Relaxed surfaces of ZrScCu2As3 (R3m)

Miller indices refer to the conventional cell with roughly a = 3.9 Å, c = 28.3 Å. A slab's termination, or an adsorbate's site, needn't be the most stable one. Unless it was free, the lattice is the bulk crystal's, which may come from another functional.

A (0001) slab (3 As, 2 Cu, 1 Sc and 1 Zr atoms), relaxed in RPBE with the first 4 atoms held:
7
Lattice="3.9877 0 0 -1.9938 3.4534 0 0 0 22.7893" pbc="T T F"
Cu 0 0 6.597
As 1.994 1.151 6.862
Sc 0 2.302 8.494
As 0 0 10.132
Zr 1.994 1.151 11.704
As 0 2.302 13.444
Cu 0 0 13.492

A (0001) slab with OH added as an adsorbate (9 As, 6 Cu, 1 H, 1 O, 3 Sc and 3 Zr atoms), relaxed in RPBE with the first 12 atoms held:
23
Lattice="0 6.9068 0 -5.9815 3.4534 0 0 0 22.7893" pbc="T T F"
Cu 0 0 6.597
Cu -1.994 3.453 6.597
Cu -3.988 6.907 6.597
As -1.994 1.151 6.862
As -3.988 4.605 6.862
As 0 4.605 6.862
Sc -3.988 2.302 8.494
Sc 0 2.302 8.494
Sc -1.994 5.756 8.494
As 0 0 10.132
As -1.994 3.453 10.132
As -3.988 6.907 10.132
Zr -4.026 4.585 11.745
Zr -0.003 4.646 11.748
Zr -1.958 8.036 11.75
As -4.02 9.226 13.324
As -0.004 2.254 13.358
As -1.959 5.779 13.357
Cu -1.996 3.456 13.557
Cu -3.994 6.904 13.557
Cu -0.004 6.905 14.195
O -5.763 10.21 16.046
H -0.479 0.332 16.518

A (0001) slab with OH added as an adsorbate (9 As, 6 Cu, 1 H, 1 O, 3 Sc and 3 Zr atoms), relaxed in RPBE with the first 12 atoms held:
23
Lattice="0 6.9068 0 -5.9815 3.4534 0 0 0 22.7893" pbc="T T F"
Cu 0 0 6.788
As -3.988 2.302 6.832
As 0 2.302 6.832
Cu -1.994 3.453 6.788
As -1.994 5.756 6.832
Cu -3.988 6.907 6.788
Zr -1.994 1.151 8.569
Zr -3.988 4.605 8.569
Zr 0 4.605 8.569
As 0 0 10.157
As -1.994 3.453 10.157
As -3.988 6.907 10.157
Sc -0.039 2.318 11.719
Sc -1.951 5.787 11.722
Sc -3.999 9.158 11.717
Cu -5.972 3.461 13.348
Cu -2.007 3.457 13.264
Cu -3.992 6.897 13.297
As -0.006 4.603 13.477
As -1.998 8.059 13.474
As -3.981 4.605 13.628
O -3.986 4.617 15.486
H -3.121 4.964 15.774

A (0001) slab (9 As, 6 Cu, 3 Sc and 3 Zr atoms), relaxed in RPBE with the first 12 atoms held:
21
Lattice="0 6.9068 0 -5.9815 3.4534 0 0 0 22.7893" pbc="T T F"
Cu 0 0 6.597
Cu -1.994 3.453 6.597
Cu -3.988 6.907 6.597
As -1.994 1.151 6.862
As -3.988 4.605 6.862
As 0 4.605 6.862
Sc -3.988 2.302 8.494
Sc 0 2.302 8.494
Sc -1.994 5.756 8.494
As 0 0 10.132
As -1.994 3.453 10.132
As -3.988 6.907 10.132
Zr -1.994 1.151 11.705
Zr -3.987 4.604 11.705
Zr 0.001 4.604 11.705
As -3.987 2.302 13.449
As 0 2.302 13.448
As -1.993 5.756 13.447
Cu 0 0 13.49
Cu -1.993 3.453 13.494
Cu -3.987 6.907 13.494
